Relaxed point defects in HfNb3C4 (Pm-3m)

Each is one defect in a periodic cell, named by the atoms that it adds and removes. Nearby atoms may have rearranged, and its site needn't be the most stable one. Unless it was free, the lattice is the bulk crystal's, which may come from another functional.

As in place of one C atom (AsC35Hf9Nb27), relaxed in r2SCAN:
72
Lattice="0 -4.5175 -9.035 -9.035 0 4.5175 -4.5175 9.035 0" pbc="T T T"
Hf -4.515 4.516 -9.026
Nb -4.471 -2.272 -6.787
C -2.324 -2.268 -6.789
C -4.529 -0.003 -6.78
Nb -2.27 0.046 -6.763
Nb -4.544 2.244 -6.762
C -6.769 2.252 -6.783
Nb -6.803 4.479 -6.764
C -4.521 4.508 -6.773
Nb -6.788 -2.274 -4.745
Nb -11.281 2.248 -4.564
Nb -6.789 2.285 -4.556
C -9.044 -2.262 -4.521
C -4.521 -2.258 -4.525
Nb -2.259 -2.259 -4.518
Hf -9.036 -0.009 -4.515
C -6.78 0.003 -4.527
Hf -4.527 -0.003 -4.519
C -2.261 -0.009 -4.517
Nb -2.246 2.232 -4.479
C -9.034 2.257 -4.508
C -4.518 2.259 -4.518
C -11.295 4.51 -4.514
Hf -9.04 4.523 -4.512
C -6.774 4.527 -4.518
Hf -4.508 4.52 -4.516
C -4.514 6.776 -4.51
As -6.776 -2.259 -2.259
C -9.043 -0.003 -2.26
C -4.514 0.009 -2.262
Nb -2.232 0.039 -2.271
Nb -6.792 0.228 -2.27
Nb -9.035 2.259 -2.259
C -6.764 2.324 -2.268
Nb -4.491 2.274 -2.273
C -2.266 2.266 -2.252
C -9.027 4.521 -2.258
Nb -6.765 4.471 -2.272
C -4.506 4.52 -2.255
Nb -8.807 6.788 -2.274
Nb -9.263 -2.27 -2.243
C -11.306 2.193 -2.249
Nb -11.278 4.29 -2.247
C -6.711 6.786 -2.246
Nb -4.564 6.789 -2.248
Hf -9.03 -0.005 -0.005
C -6.776 0.008 -0.003
Hf -4.52 0.001 -0.009
C -2.259 0 0
Nb -2.274 2.245 -0.026
C -9.036 2.261 -0.009
Nb -6.789 2.27 0.046
C -4.52 2.262 -0.011
C -11.29 4.514 0.009
Hf -9.034 4.527 -0.003
C -6.773 4.529 -0.003
Hf -4.518 4.518 0
C -2.262 4.506 0.003
C -9.026 6.78 0.003
Nb -6.761 6.79 0.026
C -4.515 6.773 0.011
Nb -11.282 6.792 0.228
Nb -9.074 2.246 2.232
C -6.786 2.271 2.193
Nb -6.79 4.544 2.244
C -9.026 0.001 2.261
Nb -6.776 0 2.259
C -4.527 -0.001 2.257
Nb -11.28 4.491 2.274
C -9.035 4.518 2.259
C -11.284 6.764 2.324
Nb -8.996 6.789 2.285
